Relaxed crystal structures

LaRu3Si2 (P6/mmm), relaxed in PBEsol:
{"group": "P6/mmm", "cell": {"a": 5.612, "c": 3.591}, "sites": [["La", "1a", 0, 0, 0], ["Ru", "3g", 0.5, 0, 0.5], ["Si", "2c", "1/3", "2/3", 0]]}

La2Ru3Rh (R-3m), relaxed in PBEsol:
{"group": "R-3m", "cell": {"a": 5.231, "c": 13.902}, "sites": [["La", "6c", 0, 0, 0.3766], ["Ru", "9d", 0.5, 0, 0.5], ["Rh", "3a", 0, 0, 0]]}

NiRu3Rh2 (P-62m), relaxed in PBEsol:
{"group": "P-62m", "cell": {"a": 4.612, "c": 4.221}, "sites": [["Ni", "1a", 0, 0, 0], ["Rh", "2c", "1/3", "2/3", 0], ["Ru", "3g", 0.3231, 0, 0.5]]}
